Relaxed structures from a DFT study of In on P's site at the P core of the perfect 60° dislocation in InP (F-43m)

They can include metastable forms and reference structures, such as a clean host or a free molecule. Learned potentials proposed many of the starting structures, and made any amorphous part.

The defect in the dipole's cell (In289P287), relaxed in r2SCAN:
576
Lattice="19.6787 -20.5315 -0.9592 23.5939 20.5315 0.4259 0 0 16.707" pbc="T T T"
P 23.938 -3.858 -0.053
In 19.056 -2.974 -0.064
P 16.712 -3.873 0.033
In 26.348 -3 -0.047
P 21.714 -7.262 0.13
In 24.122 -6.421 0.103
P 31.57 -3.58 0.098
P 21.474 -17.539 0.216
In 23.93 -16.669 0.248
P 24.135 -14.105 0.243
P 26.65 -10.715 0.21
In 21.78 -9.823 0.211
In 29.081 -9.831 0.237
P 29.09 -7.212 0.151
In 16.909 -6.411 0.203
In 31.514 -6.239 0.202
P 11.376 -0.621 0.207
In 16.791 -16.678 0.271
P 16.946 -14.124 0.336
In 26.6 -13.315 0.278
In 19.343 -13.241 0.27
P 19.379 -10.685 0.263
In 14.625 -9.838 0.392
P 14.551 -7.309 0.395
In 12.067 -3.062 0.406
In 34.192 -2.897 0.412
P 12.246 -10.702 0.53
In 9.826 -6.608 0.63
P 42.106 -0.466 0.583
In 37.454 0.438 0.616
P 34.984 -0.418 0.7
P 7.412 -7.324 0.75
P 9.81 -4.114 0.771
In 8.22 0.202 0.808
P 37.988 2.958 0.769
In 5.277 -3.015 0.889
In 33.448 4.07 0.943
In 35.86 7.313 0.888
P 33.445 6.576 1.001
P 5.8 -0.513 1.105
In 1.28 0.465 1.111
P 31.092 3.187 1.071
In 31.022 10.691 1.098
In 28.668 7.358 1.174
P 28.626 9.881 1.202
In 12.047 3.619 1.326
P 11.854 6.271 1.303
P 26.323 6.423 1.304
In 14.235 7.245 1.344
P 21.492 9.811 1.344
P 14.233 9.852 1.273
In 16.664 10.689 1.333
In 23.887 10.684 1.305
P 23.935 13.238 1.34
P 16.729 13.269 1.332
In 26.326 14.124 1.285
In 9.442 2.741 1.372
In 26.46 3.878 1.359
P 19.138 6.393 1.394
In 21.538 7.251 1.375
In 19.173 14.099 1.367
P 19.387 16.66 1.433
P 26.475 16.668 1.374
In 21.842 17.547 1.434
P 14.935 -0.534 1.49
P 16.907 2.966 1.468
P 24.124 2.956 1.476
In 19.305 3.828 1.487
In 17.284 0.414 1.637
P 22.174 -0.468 1.731
P 29.323 -0.426 1.714
In 24.536 0.422 1.716
P 20.287 -3.852 2.044
In 22.67 -2.995 2.009
In 31.418 0.862 2.024
P 27.682 -3.815 2.077
In 15.505 -2.989 2.102
In 30.119 -2.902 2.124
P 25.379 -7.26 2.202
In 20.493 -6.402 2.21
In 27.8 -6.394 2.22
In 20.328 -16.661 2.315
In 22.942 -13.24 2.333
P 22.995 -10.674 2.301
P 30.285 -10.733 2.341
In 25.422 -9.839 2.288
P 18.112 -7.272 2.29
P 32.73 -7.163 2.316
P 17.911 -17.57 2.351
P 20.521 -14.104 2.352
In 15.806 -13.229 2.435
In 18.193 -9.819 2.355
P 15.81 -10.69 2.467
In 13.364 -6.457 2.492
In 35.2 -6.389 2.459
P 13.217 -3.935 2.483
P 35.382 -3.81 2.508
In 11.053 -9.891 2.633
In 37.896 -2.992 2.569
P 11.018 -7.381 2.699
P 38.543 -0.484 2.698
In 40.991 0.433 2.68
In 8.762 -3.033 2.818
In 34.039 0.683 2.831
In 6.297 -6.415 2.854
In 36.943 3.927 2.87
P 6.384 -3.874 2.961
P 34.553 3.165 3.009
P 37.013 6.453 2.96
P 9.518 -0.505 3.13
In 32.265 7.385 3.104
P 2.409 -0.43 3.195
In 29.921 4.056 3.17
P 29.876 6.564 3.249
P 32.225 9.898 3.171
In 4.869 0.486 3.265
P 5.405 3.001 3.307
In 13.009 10.743 3.346
In 27.457 10.738 3.303
In 7.938 3.814 3.377
P 8.097 6.409 3.367
P 15.494 6.39 3.449
In 10.581 7.17 3.357
In 25.13 7.286 3.397
P 17.878 9.824 3.428
P 25.082 9.836 3.387
In 20.295 10.673 3.435
P 27.492 13.277 3.36
In 22.777 14.114 3.439
In 13.636 0.32 3.486
P 13.281 2.887 3.489
P 27.656 3.01 3.454
P 22.755 6.398 3.467
In 17.907 7.25 3.476
P 20.363 13.238 3.453
P 22.99 16.671 3.515
In 25.408 17.588 3.49
P 20.547 2.968 3.597
In 15.664 3.809 3.559
In 22.921 3.843 3.554
P 18.56 -0.454 3.77
P 25.767 -0.477 3.839
In 20.933 0.424 3.786
In 28.081 0.497 3.764
P 23.94 -3.855 4.123
In 19.06 -2.972 4.112
In 26.349 -2.996 4.129
P 16.715 -3.872 4.207
P 21.717 -7.259 4.306
P 29.094 -7.194 4.329
In 24.124 -6.417 4.278
P 31.573 -3.571 4.276
P 11.4 -0.547 4.305
P 21.461 -17.535 4.41
In 16.792 -16.676 4.448
In 23.912 -16.653 4.418
P 24.133 -14.087 4.428
In 19.345 -13.239 4.445
P 19.382 -10.683 4.439
P 26.639 -10.646 4.407
In 21.784 -9.82 4.387
In 29.083 -9.809 4.413
In 16.913 -6.41 4.377
In 31.518 -6.228 4.38
P 16.948 -14.123 4.513
In 26.578 -13.227 4.464
In 14.628 -9.834 4.564
P 14.554 -7.304 4.564
In 12.045 -3.014 4.565
In 34.194 -2.893 4.59
P 12.249 -10.7 4.699
In 9.814 -6.532 4.773
P 42.11 -0.466 4.764
In 37.455 0.439 4.794
P 7.417 -7.305 4.926
P 9.766 -4.025 4.89
P 34.987 -0.415 4.877
P 37.988 2.959 4.946
In 5.357 -2.92 5.077
In 33.448 4.072 5.118
In 35.861 7.315 5.061
P 31.093 3.19 5.245
P 33.446 6.578 5.175
P 6.077 -0.445 5.298
In 1.284 0.465 5.289
In 8.623 0.462 5.308
In 31.027 10.707 5.272
In 28.672 7.365 5.35
P 14.217 9.829 5.448
P 28.632 9.889 5.379
P 9.22 2.961 5.481
In 11.813 3.626 5.493
In 26.462 3.881 5.537
P 11.793 6.266 5.466
P 26.327 6.427 5.482
In 14.208 7.212 5.515
P 21.499 9.819 5.522
In 16.652 10.674 5.51
In 23.895 10.697 5.482
P 16.725 13.258 5.51
P 23.956 13.254 5.517
In 19.17 14.094 5.545
In 26.349 14.156 5.462
P 19.143 6.396 5.574
In 21.542 7.258 5.553
P 19.388 16.657 5.612
P 26.546 16.704 5.555
In 21.843 17.546 5.614
P 14.949 -0.536 5.672
P 16.926 2.963 5.672
P 24.126 2.958 5.654
In 19.319 3.833 5.679
In 17.298 0.412 5.823
P 22.176 -0.469 5.909
P 29.322 -0.424 5.89
In 24.538 0.424 5.894
P 20.289 -3.852 6.221
In 22.673 -2.997 6.188
In 31.417 0.863 6.195
P 27.683 -3.81 6.256
In 15.5 -3 6.274
In 30.12 -2.899 6.301
P 25.375 -7.238 6.39
In 20.495 -6.402 6.388
In 27.801 -6.388 6.401
P 17.902 -17.568 6.534
In 20.316 -16.654 6.498
P 20.516 -14.098 6.533
In 22.935 -13.23 6.51
P 22.991 -10.664 6.484
P 30.281 -10.727 6.517
In 18.194 -9.818 6.529
In 25.41 -9.808 6.486
P 18.114 -7.271 6.466
P 32.729 -7.166 6.491
In 15.806 -13.226 6.609
P 15.811 -10.688 6.64
In 35.199 -6.391 6.636
P 13.2 -3.927 6.634
In 13.358 -6.451 6.655
P 35.381 -3.811 6.685
In 37.896 -2.993 6.745
In 11.048 -9.873 6.789
P 11.004 -7.359 6.837
P 38.542 -0.484 6.877
In 40.991 0.434 6.858
In 6.284 -6.431 7.035
In 34.036 0.684 7.005
In 36.939 3.928 7.044
In 8.759 -3.145 7.053
P 37.014 6.454 7.132
P 6.365 -3.898 7.151
P 34.55 3.165 7.184
In 29.924 4.056 7.346
In 32.267 7.387 7.277
P 32.225 9.9 7.343
P 9.52 -0.714 7.424
P 2.448 -0.428 7.356
In 4.928 0.462 7.379
P 5.467 2.997 7.44
P 29.878 6.564 7.424
In 7.982 3.812 7.533
P 8.101 6.395 7.511
In 10.572 7.183 7.538
In 13.008 10.739 7.522
In 27.453 10.731 7.48
P 27.483 13.268 7.539
In 13.579 0.281 7.634
P 13.162 2.854 7.603
P 27.659 3.01 7.629
P 15.469 6.372 7.621
P 22.753 6.396 7.644
In 17.891 7.235 7.65
In 25.128 7.284 7.574
P 17.87 9.812 7.604
P 25.077 9.833 7.564
In 20.289 10.668 7.611
P 20.365 13.234 7.629
In 22.781 14.114 7.613
In 15.581 3.787 7.704
In 22.924 3.842 7.734
P 23.006 16.671 7.688
In 25.428 17.592 7.656
P 20.552 2.964 7.781
In 28.083 0.497 7.942
P 18.563 -0.459 7.953
P 25.769 -0.478 8.017
In 20.936 0.419 7.965
P 23.94 -3.855 8.306
In 19.057 -2.978 8.288
In 26.35 -2.998 8.309
P 16.711 -3.878 8.379
P 21.715 -7.257 8.487
P 29.091 -7.2 8.508
In 24.122 -6.416 8.47
P 31.57 -3.577 8.452
P 21.494 -17.534 8.568
In 16.777 -16.67 8.624
In 23.956 -16.665 8.564
P 24.135 -14.096 8.597
In 26.581 -13.257 8.632
In 19.34 -13.233 8.624
P 19.378 -10.678 8.618
P 26.643 -10.673 8.578
In 21.78 -9.816 8.569
In 29.082 -9.815 8.594
In 16.909 -6.415 8.551
In 31.516 -6.235 8.556
P 11.417 -0.63 8.55
P 16.944 -14.118 8.691
In 14.624 -9.835 8.735
P 14.547 -7.305 8.729
In 12.061 -3.08 8.766
In 34.19 -2.896 8.765
P 12.243 -10.697 8.857
P 42.126 -0.466 8.931
In 9.827 -6.613 8.963
In 37.445 0.441 8.967
P 7.412 -7.329 9.101
P 9.801 -4.126 9.095
P 34.978 -0.416 9.052
P 37.977 2.961 9.123
In 35.858 7.317 9.23
In 5.347 -2.933 9.263
In 33.447 4.07 9.294
P 33.445 6.576 9.349
In 1.308 0.464 9.444
P 31.093 3.184 9.421
In 31.022 10.688 9.45
P 6.034 -0.451 9.482
In 8.567 0.39 9.491
In 28.67 7.356 9.527
P 9.222 2.892 9.595
P 11.782 6.249 9.638
P 14.213 9.82 9.625
P 28.626 9.879 9.554
In 26.343 14.151 9.641
In 11.81 3.604 9.668
In 26.467 3.877 9.713
P 19.13 6.388 9.747
P 26.325 6.422 9.658
In 14.199 7.203 9.694
In 21.532 7.25 9.728
P 21.492 9.812 9.698
In 16.648 10.668 9.687
In 23.889 10.692 9.658
P 23.95 13.249 9.694
P 16.724 13.253 9.685
In 19.169 14.091 9.72
P 26.535 16.7 9.735
P 14.934 -0.55 9.833
P 16.879 2.954 9.818
P 24.134 2.953 9.829
In 19.284 3.823 9.84
P 19.393 16.655 9.785
In 21.851 17.545 9.783
In 17.279 0.403 9.995
P 22.176 -0.47 10.088
P 29.322 -0.429 10.067
In 24.538 0.42 10.072
P 20.286 -3.854 10.397
P 27.681 -3.819 10.434
In 22.669 -2.996 10.366
In 31.416 0.858 10.376
In 15.505 -3.006 10.451
In 30.118 -2.905 10.479
In 20.316 -16.654 10.646
P 18.107 -7.273 10.643
P 25.379 -7.269 10.571
In 20.488 -6.404 10.567
In 27.798 -6.399 10.582
P 17.903 -17.569 10.697
P 20.519 -14.099 10.705
In 22.941 -13.235 10.683
P 22.991 -10.671 10.661
P 30.279 -10.742 10.696
In 18.187 -9.818 10.709
In 25.423 -9.849 10.672
P 32.726 -7.174 10.668
In 15.8 -13.225 10.787
P 15.802 -10.687 10.816
In 13.367 -6.48 10.839
In 35.196 -6.396 10.81
P 13.222 -3.962 10.831
P 35.378 -3.815 10.858
In 37.891 -2.995 10.914
In 11.056 -9.917 10.971
P 11.023 -7.413 11.024
P 38.537 -0.486 11.044
In 40.983 0.434 11.014
In 6.284 -6.449 11.209
In 8.771 -3.198 11.217
In 34.037 0.684 11.186
In 36.936 3.932 11.224
P 6.367 -3.916 11.327
P 37.007 6.46 11.308
P 34.548 3.166 11.363
P 2.425 -0.432 11.533
In 29.923 4.048 11.524
In 32.264 7.375 11.455
P 32.224 9.886 11.52
P 9.536 -0.766 11.579
In 4.897 0.453 11.561
P 5.458 2.984 11.612
In 7.976 3.782 11.649
P 29.875 6.555 11.601
P 8.107 6.362 11.682
In 10.576 7.166 11.717
In 25.126 7.279 11.749
P 25.074 9.828 11.739
In 13.005 10.73 11.7
In 27.449 10.724 11.655
P 27.48 13.26 11.715
In 13.577 0.255 11.807
P 13.157 2.834 11.774
P 27.657 3.004 11.807
P 15.464 6.364 11.798
P 22.751 6.393 11.817
In 17.887 7.229 11.827
P 17.865 9.806 11.781
In 20.285 10.663 11.787
P 20.359 13.23 11.806
In 22.775 14.11 11.79
In 25.416 17.585 11.833
P 20.551 2.961 11.934
In 15.576 3.777 11.875
In 22.923 3.838 11.9
P 22.995 16.667 11.865
P 18.555 -0.462 12.124
In 20.928 0.418 12.139
In 28.082 0.491 12.119
P 25.768 -0.482 12.194
P 23.937 -3.86 12.48
In 19.057 -2.979 12.465
In 26.347 -3.002 12.485
In 24.12 -6.422 12.639
P 16.714 -3.88 12.559
P 31.569 -3.583 12.629
P 21.454 -17.541 12.729
In 23.898 -16.659 12.703
In 21.777 -9.823 12.746
P 21.712 -7.262 12.662
P 29.089 -7.219 12.685
In 16.908 -6.417 12.732
In 31.512 -6.243 12.734
P 11.417 -0.653 12.73
In 16.789 -16.676 12.798
P 24.133 -14.104 12.774
In 26.608 -13.341 12.843
In 19.339 -13.24 12.798
P 19.375 -10.684 12.794
P 26.653 -10.735 12.768
In 29.08 -9.839 12.779
P 16.942 -14.122 12.865
In 14.623 -9.843 12.919
P 14.55 -7.315 12.921
In 12.066 -3.1 12.945
In 34.191 -2.898 12.941
P 12.243 -10.705 13.054
In 9.833 -6.657 13.134
P 42.087 -0.469 13.099
In 37.454 0.44 13.143
P 34.986 -0.418 13.229
P 7.411 -7.344 13.275
P 9.816 -4.176 13.255
P 37.985 2.961 13.297
In 5.344 -2.95 13.434
In 35.858 7.311 13.417
In 33.446 4.069 13.475
P 33.443 6.574 13.53
In 8.556 0.349 13.617
In 1.252 0.462 13.6
P 31.091 3.184 13.602
In 31.019 10.674 13.625
P 6.014 -0.464 13.656
P 9.234 2.846 13.701
In 28.666 7.348 13.702
P 28.621 9.871 13.73
P 11.787 6.237 13.818
P 26.321 6.417 13.833
P 14.211 9.814 13.803
In 23.89 10.69 13.834
In 26.34 14.144 13.815
In 11.845 3.599 13.86
In 26.46 3.873 13.889
P 19.137 6.39 13.921
In 14.206 7.197 13.877
In 21.537 7.252 13.903
P 21.494 9.813 13.873
In 16.646 10.666 13.864
P 23.947 13.246 13.87
P 16.718 13.251 13.861
In 19.163 14.088 13.896
P 26.53 16.693 13.909
P 14.928 -0.55 14.019
P 16.923 2.954 13.964
P 24.123 2.953 14.004
In 19.315 3.825 14.002
P 19.377 16.652 13.959
In 21.83 17.541 13.953
P 29.323 -0.43 14.245
In 17.275 0.402 14.169
In 24.535 0.419 14.247
P 22.173 -0.471 14.261
In 22.668 -2.998 14.541
P 20.285 -3.854 14.575
P 27.68 -3.82 14.609
In 15.506 -3.001 14.628
In 31.418 0.857 14.552
P 25.377 -7.267 14.737
In 20.489 -6.404 14.743
In 30.118 -2.906 14.655
In 20.326 -16.661 14.838
P 22.991 -10.679 14.833
In 25.419 -9.845 14.831
P 18.108 -7.273 14.823
P 32.723 -7.181 14.844
In 27.798 -6.4 14.753
P 17.91 -17.571 14.878
P 20.515 -14.104 14.881
In 22.937 -13.245 14.864
P 30.274 -10.777 14.876
In 18.189 -9.82 14.887
In 15.804 -13.229 14.966
P 15.805 -10.691 14.998
In 13.362 -6.478 15.023
In 35.193 -6.397 14.988
P 13.225 -3.96 15.016
P 35.377 -3.816 15.037
In 37.892 -2.994 15.096
In 11.052 -9.904 15.163
P 11.013 -7.396 15.227
P 38.54 -0.486 15.226
In 40.989 0.433 15.205
In 6.281 -6.459 15.38
In 8.79 -3.266 15.374
In 34.04 0.682 15.36
In 36.942 3.927 15.401
P 6.368 -3.926 15.499
P 34.552 3.163 15.54
P 37.011 6.453 15.491
In 32.263 7.378 15.635
P 9.566 -0.836 15.669
P 2.34 -0.443 15.694
In 4.777 0.432 15.684
In 7.836 3.551 15.726
In 29.92 4.05 15.702
P 32.222 9.889 15.701
P 5.322 2.952 15.766
P 29.874 6.558 15.779
In 27.449 10.72 15.831
P 13.283 2.856 15.916
P 8.127 6.197 15.904
In 10.586 7.114 15.919
In 25.125 7.278 15.926
P 25.073 9.826 15.916
In 12.998 10.721 15.878
P 27.476 13.255 15.891
In 13.568 0.271 15.994
P 27.654 3.006 15.984
In 15.66 3.793 16.024
P 15.487 6.378 15.977
P 22.75 6.393 15.995
In 17.902 7.242 16.001
P 17.874 9.816 15.957
In 20.291 10.667 15.963
P 20.357 13.232 15.981
In 22.77 14.107 15.964
P 22.972 16.663 16.036
In 25.386 17.57 15.996
P 20.544 2.965 16.12
In 22.919 3.839 16.081
P 18.557 -0.457 16.299
In 20.93 0.422 16.314
In 28.081 0.493 16.295
P 25.767 -0.48 16.37
